Relaxed crystal structures

Co3Se4O10Cl2 (C2/m), relaxed in r2SCAN+rVV10:
{"group": "C2/m", "cell": {"a": 7.143, "b": 13.791, "c": 5.795, "beta": 106.84}, "sites": [["Co", "2a", 0, 0, 0], ["Co", "4h", 0, 0.1271, 0.5], ["Se", "8j", 0.1495, 0.3389, 0.779], ["Cl", "4i", 0.2161, 0, 0.7465], ["O", "4h", 0, 0.3878, 0.5], ["O", "8j", 0.1386, 0.1076, 0.2332], ["O", "8j", 0.1885, 0.224, 0.7159]]}

Co2SiO4 (Fd-3m), relaxed in r2SCAN+rVV10:
{"group": "Fd-3m", "origin": 2, "cell": {"a": 8.063}, "sites": [["Si", "8a", 0.125, 0.125, 0.125], ["Co", "16d", 0.5, 0.5, 0.5], ["O", "32e", 0.2428, 0.2428, 0.2428]]}

Li2CoBr4 (Cmmm), relaxed in r2SCAN+rVV10:
{"group": "Cmmm", "cell": {"a": 7.626, "b": 10.75, "c": 3.796}, "sites": [["Co", "2a", 0, 0, 0], ["Li", "4f", 0.25, 0.25, 0.5], ["Br", "4h", 0.2324, 0, 0.5], ["Br", "4i", 0, 0.2421, 0]]}

CoPtS2Br2 (P-3m1), relaxed in r2SCAN+rVV10:
{"group": "P-3m1", "cell": {"a": 3.6, "c": 11.476}, "sites": [["Co", "1a", 0, 0, 0], ["Pt", "1b", 0, 0, 0.5], ["Br", "2d", "1/3", "2/3", 0.1285], ["S", "2d", "1/3", "2/3", 0.6048]]}

CoPdS2Br2 (P-3m1), relaxed in r2SCAN+rVV10:
{"group": "P-3m1", "cell": {"a": 3.596, "c": 11.45}, "sites": [["Co", "1a", 0, 0, 0], ["Pd", "1b", 0, 0, 0.5], ["Br", "2d", "1/3", "2/3", 0.1289], ["S", "2d", "1/3", "2/3", 0.6054]]}

CoZrSe2I2 (P-3m1), relaxed in r2SCAN+rVV10:
{"group": "P-3m1", "cell": {"a": 3.864, "c": 12.895}, "sites": [["Co", "1a", 0, 0, 0], ["Zr", "1b", 0, 0, 0.5], ["I", "2d", "1/3", "2/3", 0.1254], ["Se", "2d", "1/3", "2/3", 0.619]]}

Co2ZrSe2I4 (P-3m1), relaxed in r2SCAN+rVV10:
{"group": "P-3m1", "cell": {"a": 3.924, "c": 19.378}, "sites": [["Co", "2c", 0, 0, 0.1718], ["Zr", "1b", 0, 0, 0.5], ["I", "2d", "1/3", "2/3", 0.2531], ["I", "2d", "1/3", "2/3", 0.9096], ["Se", "2d", "1/3", "2/3", 0.5777]]}

CoPtS2Br2 (R-3m), relaxed in r2SCAN+rVV10:
{"group": "R-3m", "cell": {"a": 3.595, "c": 34.894}, "sites": [["Co", "3a", 0, 0, 0], ["Pt", "3b", 0, 0, 0.5], ["Br", "6c", 0, 0, 0.3757], ["S", "6c", 0, 0, 0.1321]]}
